Relaxed structures from a DFT study of the aqueous cleavage of the Al-O bond of Al(OH)2(H2O)-OSi(OH)3 (a cluster model of a silicate of Al) by two HF; 3 further explicit waters, its parts already together

They can include metastable forms and fragments. Learned potentials proposed many of the starting structures.

The reactants' complex (1 Al, 2 F, 15 H, 10 O and 1 Si atoms, singlet), relaxed in B3LYP-D4 in a continuum of water:
29
pbc="F F F"
O 2.522 2.293 0.76
Si 2.575 0.798 1.478
O 3.252 0.92 2.968
O 3.585 -0.212 0.693
O 1.054 0.292 1.511
Al -0.308 -0.335 0.671
O -1.533 -1.106 1.682
O 0.237 -1.456 -0.591
O -1.174 1.037 -0.143
F -3.134 -2.545 0.629
F 2.463 -1.515 -1.322
O 0.26 3.149 -0.516
O -2.021 -2.332 -1.851
O -2.524 0.335 -2.234
H 3.355 2.755 0.58
H 2.913 1.597 3.571
H 3.226 -0.702 -0.09
H -2.449 -1.929 1.109
H -0.44 -1.876 -1.171
H -0.649 1.897 -0.305
H -1.734 0.824 -0.967
H -3.476 0.509 -2.17
H 1.375 -1.507 -1.005
H -0.086 3.927 -0.051
H -2.519 -2.562 -1.036
H 1.104 2.921 -0.054
H -2.176 -3.052 -2.482
H -1.264 -1.475 2.536
H -2.432 -0.649 -2.199

The products' complex (1 Al, 2 F, 15 H, 10 O and 1 Si atoms, singlet), relaxed in B3LYP-D4 in a continuum of water:
29
pbc="F F F"
O -0.242 -1.654 0.477
Si 1.325 -1.451 0.904
O 2.269 -2.387 -0.028
O 1.67 -1.958 2.422
O 1.696 0.152 0.827
Al -1.432 1.694 -0.335
O -1.891 0.693 -1.948
O -0.878 2.907 1.098
O -1.885 0.351 0.739
F 0.233 1.62 -0.845
F -2.59 2.876 -0.805
O 0.842 1.879 2.795
O 1.907 -2.124 -2.684
O -0.789 -1.705 -2.182
H -0.895 -0.891 0.633
H 2.19 -2.295 -1.016
H 1.236 -1.518 3.168
H -1.505 -0.224 -2.085
H -0.224 2.569 1.786
H 0.939 -1.939 -2.675
H -1.922 0.569 1.68
H -0.637 -1.86 -1.216
H -1.58 3.378 1.574
H -2.833 0.639 -2.172
H 1.246 0.695 0.137
H 1.544 2.48 3.088
H 2.316 -1.324 -3.047
H 1.28 1.236 2.19
H -1.389 -2.408 -2.477

An intermediate (1 Al, 2 F, 15 H, 10 O and 1 Si atoms, singlet), relaxed in B3LYP-D4 in a continuum of water:
29
pbc="F F F"
O 2.597 1.462 -1.743
Si 1.391 1.144 -0.674
O 2.048 0.268 0.552
O 0.744 2.538 -0.05
O 0.231 0.396 -1.463
Al -1.086 -0.748 -1.515
O -2.395 0.664 -1.315
O -1.594 -1.427 0.129
O 0.038 -2.335 -1.675
F -1.785 -0.06 2.101
F -1.859 -1.225 -2.973
O 2.121 -2.405 -0.102
O -1.917 2.185 0.727
O 0.718 0.173 2.838
H 3.419 1.85 -1.41
H 1.558 0.259 1.428
H 1.302 3.099 0.509
H -2.266 1.308 -0.536
H -1.701 -0.821 1.002
H 0.854 -2.407 -1.081
H 0.302 -2.599 -2.57
H 0.799 0.992 3.35
H -1.218 -2.278 0.404
H 1.959 -2.936 0.693
H -0.98 2.416 0.539
H 2.17 -1.469 0.212
H -1.868 1.425 1.36
H -3.335 0.428 -1.345
H -0.247 0.101 2.608

An intermediate (1 Al, 2 F, 15 H, 10 O and 1 Si atoms, singlet), relaxed in B3LYP-D4 in a continuum of water:
29
pbc="F F F"
O -2.742 -0.335 -1.334
Si -1.522 -0.993 -0.421
O -1.094 -2.346 -1.249
O -2.129 -1.364 1.076
O -0.287 -0.02 -0.205
Al 1.49 -0.012 -0.592
O 1.157 1.019 -2.245
O 1.561 1.724 0.393
O 1.894 -0.968 1.104
F 3.224 0.206 -0.854
F 1.438 -1.586 -1.478
O -0.12 -0.91 2.882
O -1.254 0.919 -3.388
O 0.261 1.808 2.706
H -3.318 0.323 -0.914
H -0.128 -2.315 -1.451
H -2.871 -1.981 1.158
H 1.814 0.913 -2.95
H 2.463 2.028 0.576
H -1.585 1.812 -3.57
H 1.193 -0.979 1.811
H -0.595 2.26 2.648
H 1.054 1.784 1.256
H 0.253 0.981 -2.675
H 2.732 -0.745 1.537
H -0.921 -1.173 2.368
H -1.891 0.536 -2.745
H -0.119 -1.445 3.69
H 0.044 0.86 2.867

An intermediate (1 Al, 2 F, 15 H, 10 O and 1 Si atoms, singlet), relaxed in B3LYP-D4 in a continuum of water:
29
pbc="F F F"
O 1.135 -2.458 0.741
Si 0.192 -1.49 1.651
O 0.928 -1.307 3.101
O -1.314 -2.016 1.9
O 0.023 -0.018 0.869
Al -1.511 0.828 -0.122
O -1.449 -0.739 -1.325
O -1.368 2.386 1.133
O -2.602 0.002 1.1
F -0.257 1.683 -1.071
F -2.843 1.51 -1.063
O 0.958 -1.726 -1.868
O 2.006 0.755 -2.002
O 2.425 0.984 0.691
H 1.121 -2.306 -0.237
H 1.896 -1.263 3.128
H -1.99 -1.292 1.619
H -0.577 -1.129 -1.618
H -2.128 2.527 1.721
H 1.137 1.181 -1.789
H -3.519 -0.075 0.805
H 2.524 1.905 0.975
H -1.152 3.248 0.742
H -2.005 -0.656 -2.115
H 2.355 1.206 -2.786
H 1.104 -2.314 -2.625
H 2.535 0.997 -0.287
H 1.475 -0.897 -2.042
H 0.902 0.474 0.776
